Relaxed structures: SrPtBr6

In SrPtBr6, every Br atom was replaced by Cl or I. Each began in the structure of SrPtBr6, and the atoms and the lattice relaxed within its symmetry.

SrPtBr6 (R-3m), unstable to distortion according to a learned potential, relaxed in rVV10 (VASP):
{"group": "R-3m", "cell": {"a": 10.81, "c": 7.788}, "sites": [["Br", "18h", 0.1101, 0.2202, 0.6886], ["Pt", "3b", 0, 0, 0.5], ["Sr", "3a", 0, 0, 0]]}

SrPtBr6 (R-3m), unstable to distortion according to a learned potential, relaxed in HSE06+D3 (VASP):
{"group": "R-3m", "cell": {"a": 11.317, "c": 7.481}, "sites": [["Br", "18h", 0.1032, 0.2065, 0.6905], ["Pt", "3b", 0, 0, 0.5], ["Sr", "3a", 0, 0, 0]]}

SrPtCl6 (R-3m), unstable to distortion according to a learned potential, relaxed in rVV10 (VASP):
{"group": "R-3m", "cell": {"a": 9.48, "c": 7.8}, "sites": [["Cl", "18h", 0.1036, 0.5518, 0.3487], ["Pt", "3b", 0, 0, 0.5], ["Sr", "3a", 0, 0, 0]]}

SrPtCl6 (R-3m), unstable to distortion according to a learned potential, relaxed in HSE06+D3 (VASP) (doubtful: it relaxed to a cell whose proportions differ from the given one's by over 8%):
{"group": "R-3m", "cell": {"a": 10.317, "c": 7.306}, "sites": [["Cl", "18h", 0.1048, 0.2096, 0.6866], ["Pt", "3b", 0, 0, 0.5], ["Sr", "3a", 0, 0, 0]]}

SrPtI6 (R-3m), unstable to distortion according to a learned potential, relaxed in rVV10 (VASP):
{"group": "R-3m", "cell": {"a": 12.128, "c": 8.115}, "sites": [["I", "18h", 0.1076, 0.2152, 0.6918], ["Pt", "3b", 0, 0, 0.5], ["Sr", "3a", 0, 0, 0]]}

SrPtI6 (R-3m), unstable to distortion according to a learned potential, relaxed in HSE06+D3 (VASP):
{"group": "R-3m", "cell": {"a": 12.34, "c": 7.9}, "sites": [["I", "18h", 0.1034, 0.2068, 0.6928], ["Pt", "3b", 0, 0, 0.5], ["Sr", "3a", 0, 0, 0]]}

SrPtCl6 (R-3m), held on the lattice of SrPtBr6, relaxed in r2SCAN+D3(BJ) (our DFT code):
{"group": "R-3m", "cell": {"a": 11.011, "c": 7.579}, "sites": [["Cl", "18h", 0.0981, 0.1962, 0.6866], ["Pt", "3b", 0, 0, 0.5], ["Sr", "3a", 0, 0, 0]]}

SrPtCl6 (R-3m), held on the lattice of SrPtBr6, relaxed in rVV10 (VASP):
{"group": "R-3m", "cell": {"a": 10.81, "c": 7.788}, "sites": [["Cl", "18h", 0.1011, 0.2022, 0.6877], ["Pt", "3b", 0, 0, 0.5], ["Sr", "3a", 0, 0, 0]]}

SrPtCl6 (R-3m), held on the lattice of SrPtBr6, relaxed in HSE06+D3 (VASP):
{"group": "R-3m", "cell": {"a": 11.318, "c": 7.482}, "sites": [["Cl", "18h", 0.0951, 0.1902, 0.6869], ["Pt", "3b", 0, 0, 0.5], ["Sr", "3a", 0, 0, 0]]}
